Relaxed structures: Pnma Ca2Sn(001) on Fm-3m SrO(100)

2 cells of Ca2Sn(001) on 6 of SrO(100), with [010] along [001]; the film is strained by +2.1% and −2.3% in the plane and −0.1% along its normal. The learned potential PET-MAD placed the film on the substrate, for up to three pairs of terminations. DFT then relaxed up to 6 Å on each side of the interface, with the rest of the substrate held and the rest of the film rigid, and the same atoms of each slab alone.

The strained slab of Pnma Ca2Sn(001) alone (40 Ca and 20 Sn atoms), relaxed in r2SCAN+rVV10:
60
Lattice="3.6408 3.6408 0 -10.9224 10.9224 0 0 0 35.84" pbc="T T F"
Ca 0.978 4.487 6.887
Ca -4.489 9.953 6.86
Sn 0.316 1.508 7.498
Sn -5.163 6.987 7.484
Ca -2.931 4.754 7.659
Ca -8.371 10.194 7.664
Ca -2.731 8.195 9.118
Ca -8.17 13.634 9.122
Sn -0.5 5.964 9.36
Sn -5.944 11.407 9.363
Ca -0.88 2.704 10.209
Ca -6.341 8.165 10.218
Ca -3.617 5.441 11.386
Ca -9.079 10.904 11.388
Sn 2.22 3.242 12.172
Sn -3.241 8.703 12.172
Ca -0.047 5.514 12.483
Ca -5.508 10.975 12.483
Ca -0.095 1.915 13.856
Ca -5.556 7.377 13.856
Sn -2.361 4.187 14.17
Sn -7.823 9.648 14.17
Ca -2.005 7.463 14.957
Ca -7.466 12.924 14.957
Ca 0.73 4.731 16.146
Ca -4.732 10.193 16.146
Sn 0.374 1.452 16.928
Sn -5.087 6.913 16.928
Ca -2.823 4.645 17.243
Ca -8.284 10.107 17.243
Ca 2.686 2.782 18.621
Ca -2.775 8.243 18.621
Sn -0.508 5.971 18.929
Sn -5.969 11.433 18.929
Ca -0.867 2.692 19.716
Ca -6.328 8.153 19.716
Ca -3.599 5.424 20.907
Ca -9.06 10.885 20.907
Sn 2.22 3.242 21.693
Sn -3.241 8.703 21.693
Ca -0.047 5.514 22.004
Ca -5.508 10.975 22.004
Ca -0.095 1.915 23.378
Ca -5.556 7.377 23.378
Sn -2.361 4.187 23.691
Sn -7.823 9.648 23.691
Ca -1.984 7.444 24.509
Ca -7.445 12.905 24.509
Ca 0.747 4.715 25.647
Ca -4.715 10.176 25.647
Sn 0.367 1.452 26.486
Sn -5.094 6.914 26.486
Ca -2.881 4.697 26.757
Ca -8.342 10.159 26.757
Ca -2.664 8.119 28.219
Ca -8.125 13.581 28.219
Sn -0.44 5.897 28.353
Sn -5.902 11.358 28.353
Ca -1.095 2.913 28.988
Ca -6.556 8.374 28.988
